Relaxed structures from a DFT study of SiH2(NHtBu)2 adsorbed on bare monoclinic ZrO2(-111)

They can include metastable forms and reference structures, such as a clean host or a free molecule. Learned potentials proposed many of the starting structures, and made any amorphous part.

A slab (C8H22N2O72SiZr36), relaxed in r2SCAN+rVV10 with the first 36 atoms held:
141
Lattice="11.9703 0 0 -4.9808 11.1149 0 0 0 33" pbc="T T F"
O 8.003 3.232 5
O 2.352 6.937 5
O -3.298 10.642 5
O 10.682 0.442 5.446
O 5.032 4.147 5.446
O -0.619 7.852 5.446
O 4.436 0.532 5.537
O -1.214 4.237 5.537
O 5.106 7.942 5.537
O 8.232 0.659 5.926
Zr 9.528 2.347 5.899
O 2.582 4.364 5.926
Zr 3.877 6.052 5.899
O -3.069 8.069 5.926
Zr -1.773 9.757 5.899
O 1.8 2.027 6.142
O 8.12 5.732 6.142
O 2.47 9.437 6.142
Zr 3.832 2.599 6.155
Zr -1.819 6.304 6.155
Zr 4.501 10.009 6.155
Zr 6.307 0.128 6.431
Zr 0.589 0.353 6.428
Zr 0.657 3.833 6.431
Zr 6.909 4.058 6.428
Zr 6.976 7.538 6.431
Zr 1.258 7.763 6.428
O 5.876 2.143 6.948
O 0.226 5.848 6.948
O 6.546 9.553 6.948
O -0.562 2.257 7.149
O 5.758 5.962 7.149
O 0.108 9.667 7.149
O 8.593 3.098 7.498
O 2.943 6.803 7.498
O -2.708 10.508 7.498
O 3.767 2.964 8.141
O -1.877 6.658 8.132
O 4.447 10.357 8.135
O 6.694 0.204 8.511
O 1.051 3.915 8.515
O 7.356 7.627 8.511
O 0.248 0.308 8.736
O 6.561 4.018 8.737
O 0.914 7.707 8.739
Zr 6.212 9.476 9.045
Zr 5.529 2.08 9.055
Zr -0.097 5.766 9.05
O 4.252 0.467 9.195
O -1.394 4.176 9.2
O 4.916 7.883 9.225
Zr -0.271 2.294 9.286
Zr 6.038 6.005 9.318
Zr 0.394 9.693 9.279
Zr 8.618 3.613 9.504
Zr 2.966 7.288 9.53
Zr -2.679 11.023 9.511
O 9.743 1.72 9.589
O 4.089 5.43 9.616
O -1.564 9.132 9.591
Zr 8.451 0.133 9.736
Zr -2.851 7.54 9.739
Zr 2.813 3.828 9.798
O 1.783 1.897 10.095
O 8.094 5.602 10.071
O 2.462 9.281 10.079
O 7.309 1.988 10.273
O 1.643 5.681 10.307
O -4.009 9.388 10.294
O -1.109 6.644 10.648
O 4.559 2.93 10.663
O 5.25 10.366 10.662
O -0.26 2.781 11.311
O 6.052 6.514 11.349
O 0.413 10.18 11.297
O 8.93 3.635 11.638
O -2.392 11.03 11.637
O 3.266 7.327 11.741
O 8.112 0.066 11.825
O 2.495 3.768 11.93
O -3.189 7.47 11.851
Zr 7.697 2.067 12.346
Zr 7.745 5.539 12.344
Zr 2.109 9.246 12.34
Zr 1.432 1.848 12.38
Zr 1.989 5.794 12.448
Zr -3.604 9.482 12.364
O 6.568 3.843 12.6
Zr -1.168 6.998 12.626
O 0.847 7.594 12.592
Zr 5.185 10.768 12.626
O 0.235 0.178 12.655
Zr 4.545 3.184 12.729
O 5.765 1.477 12.804
O 0.059 5.241 12.796
Zr -1.196 3.559 12.896
Zr -0.528 10.908 12.896
Zr 5.165 7.373 12.994
O 6.45 8.977 12.952
O 9.559 1.66 13.269
O 3.984 5.313 13.297
O -1.755 9.073 13.283
O 3.987 9.242 13.313
O 3.303 1.655 13.372
O -2.358 5.451 13.363
O 0.343 2.689 13.806
O 6.706 6.341 13.825
O 1.023 10.062 13.797
H 2.219 5.916 14.524
H 5.819 4.438 14.674
N 4.976 3.965 15.021
Si 3.703 5.306 15.008
H 6.473 1.632 15.058
H 2.397 8.662 15.273
N 4.489 6.869 15.384
H 7.45 3.07 15.491
H 4.747 9.591 15.464
H 5.473 6.667 15.572
H 4.056 1.514 15.715
C 6.669 2.378 15.831
C 5.394 3.146 16.198
H 2.931 4.772 16.171
C 2.56 8.186 16.238
H 1.913 7.31 16.313
C 4.903 9.06 16.402
C 4.019 7.815 16.457
H 5.96 8.791 16.486
C 4.291 2.159 16.563
H 7.059 1.853 16.704
H 3.374 2.677 16.848
H 2.25 8.897 17.006
H 6.47 4.784 17.13
H 4.658 9.733 17.226
H 4.61 1.537 17.401
C 5.706 4.046 17.393
H 4.813 4.571 17.725
C 4.171 7.178 17.84
H 3.539 6.295 17.938
H 5.207 6.893 18.033
H 6.082 3.455 18.23
H 3.871 7.894 18.607

A slab (C8H22N2O72SiZr36), relaxed in r2SCAN+rVV10 with the first 36 atoms held:
141
Lattice="11.9703 0 0 -4.9808 11.1149 0 0 0 33" pbc="T T F"
O 8.003 3.232 5
O 2.352 6.937 5
O -3.298 10.642 5
O 10.682 0.442 5.446
O 5.032 4.147 5.446
O -0.619 7.852 5.446
O 4.436 0.532 5.537
O -1.214 4.237 5.537
O 5.106 7.942 5.537
O 8.232 0.659 5.926
Zr 9.528 2.347 5.899
O 2.582 4.364 5.926
Zr 3.877 6.052 5.899
O -3.069 8.069 5.926
Zr -1.773 9.757 5.899
O 1.8 2.027 6.142
O 8.12 5.732 6.142
O 2.47 9.437 6.142
Zr 3.832 2.599 6.155
Zr -1.819 6.304 6.155
Zr 4.501 10.009 6.155
Zr 6.307 0.128 6.431
Zr 0.589 0.353 6.428
Zr 0.657 3.833 6.431
Zr 6.909 4.058 6.428
Zr 6.976 7.538 6.431
Zr 1.258 7.763 6.428
O 5.876 2.143 6.948
O 0.226 5.848 6.948
O 6.546 9.553 6.948
O -0.562 2.257 7.149
O 5.758 5.962 7.149
O 0.108 9.667 7.149
O 8.593 3.098 7.498
O 2.943 6.803 7.498
O -2.708 10.508 7.498
O 3.765 2.967 8.149
O -1.872 6.66 8.13
O 4.444 10.356 8.135
O 6.691 0.208 8.512
O 1.055 3.915 8.519
O 7.353 7.624 8.506
O 0.25 0.311 8.736
O 6.558 4.011 8.738
O 0.915 7.704 8.742
Zr 6.208 9.475 9.045
Zr 5.52 2.079 9.062
Zr -0.095 5.765 9.056
O 4.248 0.467 9.188
O -1.396 4.176 9.199
O 4.917 7.883 9.245
Zr -0.274 2.296 9.28
Zr 6.047 5.996 9.302
Zr 0.393 9.692 9.28
Zr 8.615 3.613 9.505
Zr 2.962 7.282 9.534
Zr -2.679 11.02 9.507
O 9.735 1.722 9.585
O 4.088 5.426 9.604
O -1.559 9.13 9.595
Zr 8.446 0.136 9.736
Zr -2.852 7.53 9.738
Zr 2.817 3.835 9.815
O 1.783 1.902 10.109
O 8.11 5.599 10.056
O 2.461 9.282 10.075
O 7.291 1.989 10.287
O 1.646 5.675 10.325
O -4.01 9.382 10.284
O -1.111 6.641 10.645
O 4.556 2.921 10.695
O 5.245 10.375 10.658
O -0.278 2.772 11.302
O 6.066 6.455 11.318
O 0.43 10.22 11.296
O 8.896 3.632 11.641
O -2.387 11.01 11.617
O 3.255 7.329 11.745
O 8.11 0.071 11.827
O -3.185 7.467 11.854
O 2.505 3.792 11.967
Zr 2.12 9.254 12.336
Zr 1.43 1.841 12.36
Zr 7.681 2.065 12.359
Zr 7.723 5.539 12.377
Zr -3.595 9.484 12.353
Zr 1.976 5.794 12.485
Zr -1.172 6.997 12.626
O 0.843 7.591 12.55
Zr 5.184 10.78 12.624
O 0.244 0.191 12.659
O 6.555 3.837 12.726
Zr 4.538 3.193 12.77
O 0.058 5.227 12.762
O 5.774 1.481 12.905
Zr -1.216 3.549 12.877
Zr 5.188 7.406 12.915
O 6.454 9.012 12.895
Zr -0.529 10.896 12.901
O 3.283 1.616 13.326
O 9.548 1.674 13.276
O 4.09 5.343 13.297
O -1.749 9.074 13.285
O 3.994 9.265 13.32
O -2.353 5.434 13.356
O 0.34 2.698 13.796
O 6.712 6.42 13.803
O 1.014 10.009 13.803
H 4.387 7.102 14.706
H 2.379 7.117 14.813
N 2.23 6.111 14.939
Si 3.965 5.538 14.989
H -0.617 6.175 14.965
H 3.129 3.262 15.124
H 6.687 3.159 15.234
N 4.053 3.698 15.165
H 0.191 7.779 15.19
H 5.255 1.169 15.279
H 0.624 4.057 15.548
C -0.037 6.808 15.644
H 3.657 1.204 16.069
C 1.238 6.072 16.072
C 4.7 1.52 16.15
C 6.276 3.443 16.205
C 4.804 3.041 16.293
H 6.42 4.517 16.322
H 4.693 5.801 16.257
C 0.914 4.632 16.429
H -0.673 6.986 16.512
H 1.773 4.145 16.889
H 5.134 1.039 17.029
H 6.845 2.928 16.982
H 2.036 7.855 17.026
H 0.096 4.607 17.152
C 1.835 6.809 17.274
H 2.769 6.345 17.591
C 4.239 3.415 17.668
H 3.232 3.012 17.795
H 4.21 4.494 17.817
H 1.139 6.788 18.115
H 4.865 2.983 18.451

A slab (C8H22N2O72SiZr36), relaxed in r2SCAN+rVV10 with the first 36 atoms held:
141
Lattice="11.9703 0 0 -4.9808 11.1149 0 0 0 33" pbc="T T F"
O 8.003 3.232 5
O 2.352 6.937 5
O -3.298 10.642 5
O 10.682 0.442 5.446
O 5.032 4.147 5.446
O -0.619 7.852 5.446
O 4.436 0.532 5.537
O -1.214 4.237 5.537
O 5.106 7.942 5.537
O 8.232 0.659 5.926
Zr 9.528 2.347 5.899
O 2.582 4.364 5.926
Zr 3.877 6.052 5.899
O -3.069 8.069 5.926
Zr -1.773 9.757 5.899
O 1.8 2.027 6.142
O 8.12 5.732 6.142
O 2.47 9.437 6.142
Zr 3.832 2.599 6.155
Zr -1.819 6.304 6.155
Zr 4.501 10.009 6.155
Zr 6.307 0.128 6.431
Zr 0.589 0.353 6.428
Zr 0.657 3.833 6.431
Zr 6.909 4.058 6.428
Zr 6.976 7.538 6.431
Zr 1.258 7.763 6.428
O 5.876 2.143 6.948
O 0.226 5.848 6.948
O 6.546 9.553 6.948
O -0.562 2.257 7.149
O 5.758 5.962 7.149
O 0.108 9.667 7.149
O 8.593 3.098 7.498
O 2.943 6.803 7.498
O -2.708 10.508 7.498
O 3.775 2.968 8.144
O -1.884 6.638 8.13
O 4.441 10.357 8.138
O 6.695 0.214 8.514
O 1.041 3.91 8.521
O 7.356 7.62 8.502
O 0.247 0.313 8.743
O 6.563 4.006 8.735
O 0.912 7.71 8.734
Zr 6.206 9.472 9.045
Zr 5.527 2.079 9.055
Zr -0.091 5.769 9.059
O 4.253 0.473 9.193
O 4.918 7.881 9.228
Zr -0.283 2.298 9.334
O -1.386 4.17 9.27
Zr 6.049 5.996 9.284
Zr 0.395 9.695 9.277
Zr 8.618 3.603 9.517
Zr 2.957 7.283 9.536
Zr -2.68 11.005 9.484
O 9.722 1.722 9.581
O 4.102 5.427 9.6
O -1.563 9.137 9.572
Zr 8.448 0.128 9.75
Zr -2.853 7.537 9.736
Zr 2.802 3.862 9.781
O 1.809 1.894 10.072
O 8.1 5.589 10.068
O 2.459 9.281 10.073
O 7.296 1.99 10.305
O 1.651 5.679 10.3
O -4.009 9.383 10.282
O -1.1 6.692 10.62
O 4.565 2.946 10.689
O 5.255 10.38 10.658
O 6.078 6.514 11.304
O 0.431 10.215 11.292
O -0.276 2.623 11.389
O -2.408 11.024 11.607
O 8.925 3.648 11.698
O 3.233 7.311 11.705
O 8.107 0.038 11.84
O -3.186 7.466 11.838
O 2.462 3.757 11.888
Zr 1.513 1.75 12.246
Zr 2.123 9.226 12.335
Zr 7.68 2.045 12.376
Zr 7.735 5.545 12.369
Zr -3.618 9.465 12.367
Zr 2.011 5.75 12.527
O 6.541 3.862 12.629
O -0.001 5.172 12.629
Zr -1.159 7 12.602
O 0.869 7.553 12.593
Zr 5.2 10.712 12.634
Zr 4.508 3.293 12.687
O 0.268 0.166 12.765
Zr 5.135 7.248 12.897
O 6.436 8.941 12.858
Zr -0.499 10.928 12.898
O 5.798 1.524 12.959
Zr -1.263 3.595 12.976
O 9.581 1.619 13.238
O 4.002 5.346 13.247
O 3.343 1.648 13.265
O -1.746 9.088 13.255
O 3.996 9.175 13.332
O -2.377 5.504 13.359
O 0.594 2.728 13.838
O 6.665 6.374 13.811
O 1.023 10.022 13.793
H 0.131 8.006 14.726
H 2.568 7.939 14.819
H 2.548 3.338 14.882
H 8.535 2.949 14.962
N 1.592 5.439 14.967
H 2.589 5.282 15.12
Si 1.053 3.662 15.172
H 10.478 1.307 15.281
N -0.891 3.958 15.277
H -1.151 4.931 15.401
H -0.866 6.64 15.351
C -0.027 7.315 15.555
C 2.425 7.565 15.832
C 8.764 3.421 15.922
H 8.515 4.483 15.851
C 1.266 6.575 15.912
H 3.356 7.099 16.17
C 10.579 1.723 16.282
C 10.24 3.214 16.282
H -0.345 7.931 16.399
H 2.234 8.441 16.455
H -0.377 1.548 16.638
H 1.122 3.153 16.574
H 8.115 2.96 16.67
H 9.889 1.198 16.946
C 1.191 6.057 17.347
H 0.344 5.392 17.485
H 2.099 5.51 17.608
C -1.526 3.76 17.699
H -1.765 4.826 17.747
H -0.502 3.608 18.038
H 1.083 6.894 18.041
H 9.78 3.241 18.392

The free adsorbate (C8H22N2Si), relaxed in r2SCAN+rVV10:
33
C8H22N2Si
Si -0.97 -0.211 -1.009
H -1.685 -0.146 -2.316
H -1.996 -0.403 0.056
C 1.089 -1.525 1.004
C 0.784 -2.36 -0.236
C -0.112 -3.542 0.151
C 2.09 -2.88 -0.838
N 0.11 -1.523 -1.241
H 1.593 -2.143 1.75
H 1.729 -0.678 0.757
H 0.173 -1.136 1.455
H -0.348 -4.146 -0.728
H 0.377 -4.187 0.885
H -1.051 -3.182 0.578
H 1.891 -3.464 -1.74
H 2.616 -3.525 -0.13
H 2.742 -2.048 -1.107
H -0.035 -2.029 -2.103
C -1.932 2.857 -0.32
C -0.577 2.365 0.202
C -0.704 1.983 1.681
C 0.457 3.477 0.053
N -0.111 1.204 -0.573
H -1.855 3.134 -1.373
H -2.689 2.076 -0.226
H -2.276 3.727 0.245
H -1.419 1.169 1.808
H 0.262 1.653 2.069
H -1.048 2.833 2.275
H 0.556 3.773 -0.994
H 1.433 3.143 0.415
H 0.164 4.356 0.629
H 0.745 1.379 -1.078
